Relaxed point defects in Y3IrO (Cmcm)

Each is one defect in a periodic cell, named by the atoms that it adds and removes. Nearby atoms may have rearranged, and its site needn't be the most stable one. Unless it was free, the lattice is the bulk crystal's, which may come from another functional.

One interstitial Si atom (Ir14O14SiY42), relaxed in r2SCAN with the lattice free:
71
Lattice="-0.0116 -0.0767 9.0209 -13.2242 6.1044 -0.0337 26.4465 -24.4214 0.1666" pbc="T T T"
Y -1.882 -1.573 0.546
Y -11.277 4.512 0.494
Y 18.926 -19.936 0.649
Y 9.448 -13.882 0.643
Y 7.629 -7.792 0.596
Y 3.838 -7.779 0.721
Y 13.26 -14.036 0.867
Y 1.932 -4.918 1.9
Ir -0.109 -3.092 2.125
Ir -9.263 3 2.121
Ir 5.809 -9.377 2.247
Y -3.8 0.733 2.231
Ir 20.766 -21.501 2.346
Ir 11.27 -15.472 2.275
Y 7.635 -11.484 2.313
Y 11.357 -11.488 2.284
Ir 9.529 -9.311 2.258
Y 5.756 -5.366 2.252
Y 13.301 -17.512 2.385
Y 17.01 -17.501 2.382
Ir 15.162 -15.074 2.699
Y -11.312 4.403 3.818
Y 7.736 -7.85 3.939
Y -1.814 -1.709 3.902
Y 18.908 -20.012 4.024
Y 9.357 -13.939 4.01
Si 1.918 -6.673 3.975
Y 4.294 -7.953 4.104
Y 12.79 -14.109 4.16
O 0.086 -0.125 4.448
O 5.81 -6.166 4.522
O -3.833 -0.04 4.495
O 17.006 -18.35 4.597
O 7.631 -12.273 4.583
O 11.286 -12.296 4.585
Y 3.863 -4.478 5.006
Y 0.019 -4.525 5.099
Y -5.672 1.605 5.082
Y 15.19 -16.601 5.204
Y 5.815 -10.679 5.186
Y 9.532 -10.616 5.16
Y 24.461 -22.911 5.269
Ir 1.993 -2.926 6.682
Y 0.059 -0.831 6.716
Ir -7.508 3.13 6.707
Y 17.035 -19.127 6.836
Ir 7.579 -9.112 6.798
Ir -1.951 -2.874 6.761
Y -3.808 -0.81 6.766
Ir 22.675 -21.346 6.883
Ir 13.149 -15.436 6.94
Y 7.6 -13.054 6.852
Ir 3.946 -9.18 6.883
Y 1.867 -7.158 6.904
Y 5.752 -6.932 6.858
O 0.047 -5.883 6.857
Y 11.37 -13.091 6.951
Y -0.124 -4.297 8.317
Y 3.876 -4.479 8.352
Y -5.637 1.617 8.438
Y 15.177 -16.703 8.517
Y 5.703 -10.626 8.536
Y 9.453 -10.599 8.518
Y 24.573 -22.844 8.614
O 2.361 -6.222 9.013
O 5.736 -6.19 9.047
O -3.836 -0.084 9.012
O 17.046 -18.361 9.13
O 7.629 -12.301 9.086
O 11.102 -12.281 9.09
O 13.264 -18.381 9.152
